Relaxed structures from a DFT study of interstitial Ni in Ni2Si (Pnma)

They can include metastable forms and reference structures, such as a clean host or a free molecule. Learned potentials proposed many of the starting structures, and made any amorphous part.

A periodic cell (96 Ni and 48 Si atoms), relaxed in r2SCAN:
144
Lattice="9.8632 0 7.0088 9.8632 0 -7.0088 0 11.0927 -7.0088" pbc="T T T"
Ni 10.074 10.168 -12.575
Ni 9.023 8.319 -10.931
Ni 10.704 6.471 -10.096
Ni 5.772 10.168 -10.096
Ni 10.704 10.168 -10.096
Si 8.431 6.471 -9.71
Si 8.431 10.168 -9.71
Si 13.363 10.168 -9.71
Ni 7.187 8.319 -9.07
Ni 12.118 8.319 -9.07
Ni 9.652 4.622 -8.451
Ni 4.721 8.319 -8.451
Ni 9.652 8.319 -8.451
Ni 14.584 8.319 -8.451
Si 10.897 2.773 -7.812
Si 5.966 6.471 -7.812
Si 10.897 6.471 -7.812
Si 5.966 10.168 -7.812
Si 10.897 10.168 -7.812
Si 15.829 10.168 -7.812
Ni 8.238 2.773 -7.426
Ni 8.238 6.471 -7.426
Ni 13.169 6.471 -7.426
Ni 3.306 10.168 -7.426
Ni 8.238 10.168 -7.426
Ni 13.169 10.168 -7.426
Ni 18.101 10.168 -7.426
Ni 6.557 4.622 -6.591
Ni 11.489 4.622 -6.591
Ni 6.557 8.319 -6.591
Ni 11.489 8.319 -6.591
Ni 16.42 8.319 -6.591
Si 8.829 0.924 -6.205
Si 8.829 4.622 -6.205
Si 13.761 4.622 -6.205
Si 3.898 8.319 -6.205
Si 8.829 8.319 -6.205
Si 13.761 8.319 -6.205
Ni 10.074 2.773 -5.566
Ni 5.143 6.471 -5.566
Ni 10.074 6.471 -5.566
Ni 15.006 6.471 -5.566
Ni 5.143 10.168 -5.566
Ni 10.074 10.168 -5.566
Ni 15.006 10.168 -5.566
Ni 7.608 2.773 -4.947
Ni 12.54 2.773 -4.947
Ni 2.677 6.471 -4.947
Ni 7.608 6.471 -4.947
Ni 12.54 6.471 -4.947
Ni 17.471 6.471 -4.947
Ni 2.677 10.168 -4.947
Ni 7.608 10.168 -4.947
Ni 12.54 10.168 -4.947
Ni 17.471 10.168 -4.947
Si 6.364 0.924 -4.308
Si 11.295 0.924 -4.308
Si 6.364 4.622 -4.308
Si 11.295 4.622 -4.308
Si 16.227 4.622 -4.308
Si 1.432 8.319 -4.308
Si 6.364 8.319 -4.308
Si 11.295 8.319 -4.308
Si 16.227 8.319 -4.308
Ni 9.023 0.924 -3.922
Ni 13.954 0.924 -3.922
Ni 4.091 4.622 -3.922
Ni 9.023 4.622 -3.922
Ni 13.955 4.622 -3.922
Ni 4.091 8.319 -3.922
Ni 9.023 8.319 -3.922
Ni 13.954 8.319 -3.922
Ni 5.772 2.773 -3.087
Ni 10.704 2.773 -3.087
Ni 15.635 2.773 -3.087
Ni 5.772 6.471 -3.087
Ni 10.704 6.471 -3.087
Ni 15.635 6.471 -3.087
Ni 5.772 10.168 -3.087
Ni 10.704 10.168 -3.087
Si 3.5 2.773 -2.701
Si 8.431 2.773 -2.701
Si 13.363 2.773 -2.701
Si 18.295 2.773 -2.701
Si 3.5 6.471 -2.701
Si 8.431 6.471 -2.701
Si 13.363 6.471 -2.701
Si 8.431 10.168 -2.701
Si 13.363 10.168 -2.701
Ni 2.255 0.924 -2.062
Ni 7.187 0.924 -2.062
Ni 12.118 0.924 -2.062
Ni 17.05 0.924 -2.062
Ni 2.255 4.622 -2.062
Ni 7.187 4.622 -2.062
Ni 12.118 4.622 -2.062
Ni 17.05 4.622 -2.062
Ni 7.187 8.319 -2.062
Ni 12.118 8.319 -2.062
Ni 4.721 0.924 -1.443
Ni 9.652 0.924 -1.443
Ni 14.584 0.924 -1.443
Ni 4.721 4.622 -1.443
Ni 9.652 4.622 -1.443
Ni 14.584 4.622 -1.443
Ni 9.652 8.319 -1.443
Si 5.965 2.773 -0.804
Si 10.897 2.773 -0.804
Si 15.829 2.773 -0.804
Si 5.965 6.471 -0.804
Si 10.897 6.471 -0.804
Si 10.897 10.168 -0.804
Ni 3.306 2.773 -0.417
Ni 8.238 2.773 -0.417
Ni 13.169 2.773 -0.417
Ni 8.238 6.471 -0.417
Ni 13.169 6.471 -0.417
Ni 1.625 0.924 0.417
Ni 6.557 0.924 0.417
Ni 11.489 0.924 0.417
Ni 16.42 0.924 0.417
Ni 6.557 4.622 0.417
Ni 11.489 4.622 0.417
Ni 11.489 8.319 0.417
Si 3.898 0.924 0.804
Si 8.829 0.924 0.804
Si 13.761 0.924 0.804
Si 8.829 4.622 0.804
Si 13.761 4.622 0.804
Si 8.829 8.319 0.804
Ni 5.143 2.773 1.443
Ni 10.074 2.773 1.443
Ni 15.006 2.773 1.443
Ni 10.074 6.471 1.443
Ni 7.608 2.773 2.062
Ni 12.54 2.773 2.062
Si 6.364 0.924 2.701
Si 11.295 0.924 2.701
Si 11.295 4.622 2.701
Ni 9.023 0.924 3.087
Ni 13.955 0.924 3.087
Ni 9.023 4.622 3.087
Ni 10.704 2.773 3.922
Ni 9.652 0.924 5.566

A periodic cell (97 Ni and 48 Si atoms), relaxed in r2SCAN:
145
Lattice="9.8632 0 7.0088 9.8632 0 -7.0088 0 11.0927 -7.0088" pbc="T T T"
Ni 10.099 10.105 -12.566
Ni 9.024 8.305 -10.923
Ni 10.697 6.467 -10.087
Ni 10.674 10.148 -10.114
Ni 5.777 10.153 -10.089
Si 13.381 10.158 -9.819
Si 8.435 6.484 -9.709
Si 8.411 10.164 -9.712
Ni 7.185 8.319 -9.066
Ni 12.134 8.34 -9.08
Ni 9.683 4.644 -8.465
Ni 4.722 8.292 -8.46
Ni 14.608 8.367 -8.452
Ni 9.648 8.32 -8.448
Si 10.927 2.776 -7.788
Si 5.96 6.448 -7.809
Si 10.918 6.501 -7.82
Si 5.943 10.16 -7.797
Si 10.88 10.16 -7.845
Si 15.939 10.184 -7.789
Ni 13.128 10.213 -7.461
Ni 8.353 2.793 -7.428
Ni 8.237 6.486 -7.429
Ni 13.193 6.516 -7.426
Ni 3.34 10.131 -7.436
Ni 18.217 10.149 -7.427
Ni 8.224 10.172 -7.431
Ni 6.567 4.604 -6.584
Ni 11.492 4.676 -6.617
Ni 6.527 8.31 -6.603
Ni 11.503 8.335 -6.593
Ni 16.43 8.338 -6.584
Si 9.167 0.925 -6.276
Si 8.843 4.655 -6.211
Si 13.769 4.663 -6.21
Si 3.906 8.279 -6.21
Si 8.796 8.329 -6.204
Si 13.783 8.388 -6.222
Ni 10.1 2.838 -5.557
Ni 5.145 6.434 -5.569
Ni 10.075 6.506 -5.572
Ni 15.008 6.508 -5.569
Ni 15.01 10.258 -5.563
Ni 5.115 10.149 -5.51
Ni 10.049 10.14 -5.548
Ni 12.492 2.975 -5.021
Ni 7.615 6.441 -4.961
Ni 17.479 6.501 -4.961
Ni 2.629 9.967 -5.021
Ni 7.588 10.203 -4.969
Ni 7.632 2.846 -4.938
Ni 2.68 6.441 -4.949
Ni 12.543 6.502 -4.949
Ni 12.512 10.124 -4.904
Ni 17.495 10.096 -4.938
Ni 13.42 0.925 -4.361
Si 6.373 0.925 -4.262
Si 11.173 0.925 -4.308
Si 6.346 4.612 -4.313
Si 11.266 4.681 -4.312
Si 16.276 4.674 -4.334
Si 1.403 8.261 -4.311
Si 6.413 8.268 -4.334
Si 11.241 8.312 -4.308
Si 16.209 8.33 -4.313
Ni 8.929 0.925 -3.967
Ni 4.1 4.624 -3.933
Ni 9.024 4.637 -3.915
Ni 14.002 4.668 -3.926
Ni 4.139 8.274 -3.926
Ni 8.982 8.319 -3.919
Ni 13.963 8.318 -3.933
Ni 5.777 2.789 -3.08
Ni 10.675 2.794 -3.105
Ni 15.79 2.909 -3.081
Ni 5.782 6.457 -3.085
Ni 10.697 6.475 -3.078
Ni 15.645 6.485 -3.085
Ni 5.927 10.033 -3.081
Ni 10.685 10.168 -3.066
Si 13.381 2.784 -2.81
Si 3.501 2.796 -2.694
Si 8.411 2.778 -2.703
Si 18.261 2.778 -2.712
Si 3.508 6.474 -2.697
Si 8.435 6.458 -2.7
Si 13.371 6.468 -2.697
Si 13.364 10.146 -2.694
Si 8.398 10.164 -2.712
Ni 14.641 0.925 -2.503
Ni 12.11 0.925 -2.101
Ni 2.264 4.634 -2.082
Ni 7.185 4.623 -2.058
Ni 12.134 4.602 -2.071
Ni 12.127 8.309 -2.082
Ni 2.27 0.925 -2.019
Ni 7.185 0.925 -2.041
Ni 17.044 0.925 -1.975
Ni 17.09 4.687 -2.013
Ni 7.226 8.255 -2.013
Ni 4.771 0.925 -1.534
Ni 9.626 0.925 -1.502
Ni 4.722 4.651 -1.452
Ni 9.683 8.299 -1.456
Ni 9.649 4.623 -1.439
Ni 14.608 4.575 -1.444
Si 5.943 2.782 -0.788
Si 10.88 2.782 -0.837
Si 15.939 2.758 -0.78
Si 10.918 6.441 -0.811
Si 5.96 6.494 -0.801
Si 10.926 10.167 -0.779
Ni 13.128 2.729 -0.452
Ni 14.811 0.925 -0.372
Ni 3.34 2.811 -0.427
Ni 8.224 2.771 -0.422
Ni 13.193 6.426 -0.418
Ni 8.237 6.456 -0.42
Ni 6.522 0.925 0.433
Ni 11.286 0.925 0.383
Ni 6.527 4.632 0.405
Ni 11.503 4.607 0.416
Ni 11.492 8.266 0.392
Ni 1.749 0.925 0.483
Si 4.095 0.925 0.567
Ni 16.871 0.925 0.613
Si 8.823 0.925 0.793
Si 8.796 4.613 0.805
Si 13.783 4.554 0.787
Si 8.843 8.287 0.798
Si 13.361 0.925 1.094
Ni 15.01 2.684 1.446
Ni 10.075 6.436 1.437
Ni 5.115 2.793 1.499
Ni 10.049 2.802 1.461
Ni 7.588 2.739 2.039
Ni 12.512 2.818 2.105
Si 6.237 0.925 2.735
Si 11.274 0.925 2.731
Si 11.241 4.63 2.701
Ni 9.002 0.925 3.081
Ni 8.982 4.623 3.09
Ni 13.945 0.925 3.174
Ni 10.685 2.775 3.943
Ni 9.688 0.925 5.495

A periodic cell (97 Ni and 48 Si atoms), relaxed in r2SCAN:
145
Lattice="9.8632 0 7.0088 9.8632 0 -7.0088 0 11.0927 -7.0088" pbc="T T T"
Ni 10.149 10.169 -12.589
Si 10.834 8.147 -11.33
Ni 8.729 8.327 -10.903
Ni 10.582 10.169 -10.159
Ni 10.581 6.383 -10.062
Ni 5.733 10.169 -10.081
Si 13.49 10.169 -9.81
Si 8.329 6.45 -9.712
Si 8.325 10.169 -9.677
Ni 12.139 8.302 -9.224
Ni 7.111 8.32 -9.006
Ni 9.635 8.318 -8.513
Ni 9.646 4.627 -8.441
Ni 4.678 8.328 -8.45
Ni 14.614 8.353 -8.369
Si 10.914 2.816 -7.865
Si 10.899 10.169 -7.915
Si 5.936 6.471 -7.781
Si 10.917 6.488 -7.839
Si 5.91 10.169 -7.76
Si 15.909 10.169 -7.765
Ni 13.133 10.169 -7.498
Ni 8.248 2.781 -7.43
Ni 8.217 6.497 -7.441
Ni 13.175 6.487 -7.423
Ni 8.218 10.169 -7.43
Ni 18.19 10.169 -7.422
Ni 3.273 10.169 -7.276
Ni 11.483 8.342 -6.668
Ni 6.539 4.604 -6.58
Ni 11.51 4.644 -6.613
Ni 6.51 8.319 -6.548
Ni 16.475 8.317 -6.547
Si 8.903 0.94 -6.226
Si 13.749 4.638 -6.173
Si 8.797 4.66 -6.223
Si 4.035 8.223 -6.237
Si 8.837 8.325 -6.233
Si 13.721 8.342 -6.192
Ni 10.063 2.875 -5.601
Ni 10.094 6.49 -5.609
Ni 10.1 10.169 -5.618
Ni 14.985 10.169 -5.589
Ni 5.174 6.387 -5.514
Ni 14.986 6.501 -5.547
Ni 5.119 10.169 -5.462
Ni 7.582 2.798 -4.984
Ni 7.648 6.428 -4.979
Ni 17.445 6.448 -4.984
Ni 12.539 6.477 -4.958
Ni 7.664 10.169 -4.992
Ni 12.544 10.169 -4.974
Ni 17.426 10.169 -5.011
Ni 12.583 0.124 -4.755
Ni 12.546 2.698 -4.846
Ni 2.683 6.548 -4.847
Ni 2.72 9.122 -4.755
Si 11.307 8.324 -4.354
Si 6.317 0.922 -4.293
Si 10.834 1.098 -4.321
Si 6.383 4.594 -4.29
Si 11.313 4.612 -4.336
Si 16.246 4.652 -4.29
Si 6.615 8.304 -4.256
Si 16.181 8.323 -4.293
Ni 8.729 0.919 -3.894
Ni 4.103 4.619 -3.905
Ni 9.012 4.633 -3.927
Ni 13.966 4.627 -3.905
Ni 9.04 8.314 -3.93
Ni 13.92 8.333 -3.908
Ni 14.357 1.054 -3.803
Ni 4.494 8.192 -3.803
Ni 5.752 2.773 -3.068
Ni 10.581 2.862 -3.053
Ni 10.713 6.461 -3.127
Ni 15.615 6.473 -3.068
Ni 10.722 10.169 -3.118
Ni 15.797 2.832 -3.044
Ni 5.933 6.414 -3.044
Ni 5.928 10.169 -3.046
Si 3.478 2.781 -2.694
Si 8.329 2.796 -2.703
Si 13.49 2.776 -2.662
Si 18.304 2.781 -2.7
Si 3.626 6.47 -2.662
Si 8.44 6.464 -2.7
Si 13.341 6.464 -2.694
Si 8.455 10.169 -2.704
Si 13.335 10.169 -2.63
Ni 12.139 0.944 -2.215
Ni 2.247 0.93 -2.074
Ni 12.125 4.594 -2.083
Ni 2.261 4.651 -2.083
Ni 12.11 8.315 -2.074
Ni 7.111 0.925 -1.997
Ni 17.095 0.927 -1.981
Ni 7.195 4.61 -2.005
Ni 17.059 4.636 -2.005
Ni 7.232 8.319 -1.981
Ni 9.635 0.928 -1.505
Ni 9.676 8.298 -1.483
Ni 4.678 0.918 -1.441
Ni 14.614 0.893 -1.361
Ni 4.726 4.634 -1.423
Ni 9.646 4.619 -1.432
Ni 14.589 4.611 -1.423
Si 10.914 6.429 -0.856
Si 5.936 2.775 -0.772
Si 10.917 2.757 -0.83
Si 15.824 2.757 -0.759
Si 5.96 6.488 -0.759
Si 10.909 10.169 -0.823
Ni 8.217 2.749 -0.432
Ni 3.308 2.815 -0.398
Ni 13.175 2.759 -0.414
Ni 13.171 6.431 -0.398
Ni 8.248 6.464 -0.421
Ni 11.483 0.904 0.341
Ni 1.556 1.004 0.355
Ni 6.539 4.641 0.429
Ni 11.511 4.601 0.395
Ni 11.419 8.242 0.355
Ni 6.51 0.927 0.461
Ni 16.475 0.928 0.462
Si 8.837 0.921 0.775
Si 13.721 0.903 0.816
Si 4.034 1.022 0.771
Si 8.797 4.585 0.786
Si 13.749 4.607 0.836
Si 8.903 8.305 0.783
Ni 10.094 2.756 1.4
Ni 10.063 6.37 1.408
Ni 14.986 2.744 1.462
Ni 5.174 2.858 1.495
Ni 7.648 2.817 2.03
Ni 12.539 2.769 2.051
Si 11.307 0.922 2.655
Si 11.313 4.634 2.673
Si 6.615 0.941 2.753
Ni 9.04 0.931 3.079
Ni 13.92 0.913 3.1
Ni 9.012 4.612 3.082
Ni 10.713 2.784 3.882
Ni 9.676 0.947 5.526

A periodic cell (97 Ni and 48 Si atoms), relaxed in r2SCAN:
145
Lattice="9.8632 0 7.0088 9.8632 0 -7.0088 0 11.0927 -7.0088" pbc="T T T"
Ni 10.144 10.162 -12.506
Ni 9.038 8.338 -10.941
Ni 5.772 10.183 -10.168
Ni 10.717 6.445 -10.08
Ni 10.746 10.16 -10.048
Si 8.458 6.502 -9.723
Si 13.221 10.065 -9.738
Si 8.418 10.166 -9.734
Ni 7.161 8.331 -9.109
Ni 12.081 8.229 -9.014
Ni 9.673 4.639 -8.484
Ni 4.717 8.318 -8.458
Ni 9.607 8.27 -8.479
Ni 14.572 8.389 -8.347
Ni 14.535 10.963 -8.256
Si 5.948 10.165 -7.854
Si 10.938 2.764 -7.793
Si 10.873 6.435 -7.79
Si 5.942 6.453 -7.836
Si 16.285 9.989 -7.822
Si 10.641 10.146 -7.756
Ni 8.526 2.76 -7.394
Ni 8.244 6.474 -7.427
Ni 13.153 6.46 -7.405
Ni 3.335 10.174 -7.409
Ni 8.216 10.156 -7.43
Ni 12.762 10.034 -7.303
Ni 11.504 4.614 -6.568
Ni 6.675 4.704 -6.554
Ni 16.538 8.225 -6.554
Ni 6.542 8.303 -6.627
Ni 11.322 8.256 -6.544
Si 8.93 0.918 -6.168
Si 8.926 4.637 -6.204
Si 13.778 4.623 -6.194
Si 3.915 8.306 -6.194
Si 8.815 8.306 -6.2
Si 13.629 8.311 -6.163
Ni 14.98 10.143 -5.715
Ni 5.131 6.436 -5.584
Ni 14.994 6.492 -5.584
Ni 5.146 10.157 -5.575
Ni 10.144 2.767 -5.497
Ni 10.06 6.452 -5.505
Ni 10.023 10.16 -5.481
Ni 7.62 2.769 -5.005
Ni 7.579 10.14 -4.983
Ni 17.484 10.159 -5.005
Ni 12.577 2.759 -4.941
Ni 2.667 6.453 -4.924
Ni 7.609 6.46 -4.932
Ni 12.53 6.476 -4.924
Ni 17.472 6.468 -4.932
Ni 2.714 10.169 -4.941
Ni 12.504 10.194 -4.861
Si 6.357 0.918 -4.407
Si 16.205 4.657 -4.356
Si 6.341 8.271 -4.356
Si 11.346 0.918 -4.252
Si 6.338 4.599 -4.33
Si 11.32 4.616 -4.273
Si 1.457 8.312 -4.273
Si 11.295 8.33 -4.259
Si 16.202 8.33 -4.33
Ni 9.038 0.918 -3.922
Ni 4.08 4.6 -3.915
Ni 9.038 4.59 -3.932
Ni 13.947 4.656 -3.898
Ni 4.084 8.272 -3.899
Ni 9.007 8.306 -3.921
Ni 13.943 8.328 -3.915
Ni 13.982 0.918 -3.768
Ni 5.772 2.745 -3.159
Ni 15.699 2.845 -3.145
Ni 5.745 6.442 -3.105
Ni 10.717 6.483 -3.071
Ni 15.608 6.486 -3.105
Ni 5.837 10.083 -3.145
Ni 10.746 2.768 -3.039
Ni 10.644 10.159 -3.038
Si 3.534 2.745 -2.684
Si 8.418 2.763 -2.725
Si 18.216 2.782 -2.717
Si 13.221 2.863 -2.729
Si 3.507 6.449 -2.665
Si 8.458 6.427 -2.715
Si 13.37 6.479 -2.665
Si 8.353 10.147 -2.717
Si 13.397 10.184 -2.684
Ni 2.271 0.918 -2.08
Ni 7.156 0.918 -2.109
Ni 16.969 0.918 -2.072
Ni 7.161 4.597 -2.1
Ni 17.056 4.717 -2.092
Ni 7.193 8.212 -2.092
Ni 12.137 0.918 -1.953
Ni 2.269 4.586 -2.038
Ni 12.081 4.7 -2.005
Ni 12.133 8.343 -2.038
Ni 4.712 0.918 -1.465
Ni 9.591 0.918 -1.484
Ni 9.607 4.659 -1.47
Ni 9.673 8.289 -1.476
Ni 4.716 4.61 -1.449
Ni 14.572 4.539 -1.338
Ni 14.535 1.965 -1.246
Si 5.948 2.763 -0.845
Si 16.285 2.94 -0.813
Si 5.942 6.475 -0.827
Si 10.872 6.493 -0.782
Si 10.938 10.165 -0.784
Si 10.64 2.783 -0.747
Ni 3.335 2.754 -0.4
Ni 8.215 2.773 -0.421
Ni 8.244 6.454 -0.418
Ni 13.153 6.469 -0.396
Ni 8.526 10.169 -0.386
Ni 12.761 2.895 -0.295
Ni 1.659 0.918 0.436
Ni 6.534 0.918 0.391
Ni 16.536 0.918 0.358
Ni 6.542 4.626 0.381
Ni 11.504 8.315 0.441
Ni 11.327 0.918 0.463
Ni 11.322 4.673 0.464
Si 13.629 0.918 0.707
Si 8.8 0.918 0.805
Si 8.815 4.623 0.809
Si 13.629 4.617 0.846
Si 8.926 8.291 0.805
Si 3.921 0.918 0.878
Ni 14.979 2.785 1.293
Ni 5.145 2.772 1.434
Ni 10.023 2.768 1.528
Ni 10.06 6.477 1.504
Ni 7.579 2.789 2.026
Ni 12.504 2.734 2.148
Si 6.346 0.918 2.686
Si 11.295 4.599 2.75
Si 11.21 0.918 2.753
Ni 13.985 0.918 3.019
Ni 8.929 0.918 3.096
Ni 9.007 4.623 3.088
Ni 10.644 2.77 3.971
Ni 9.692 0.918 5.507
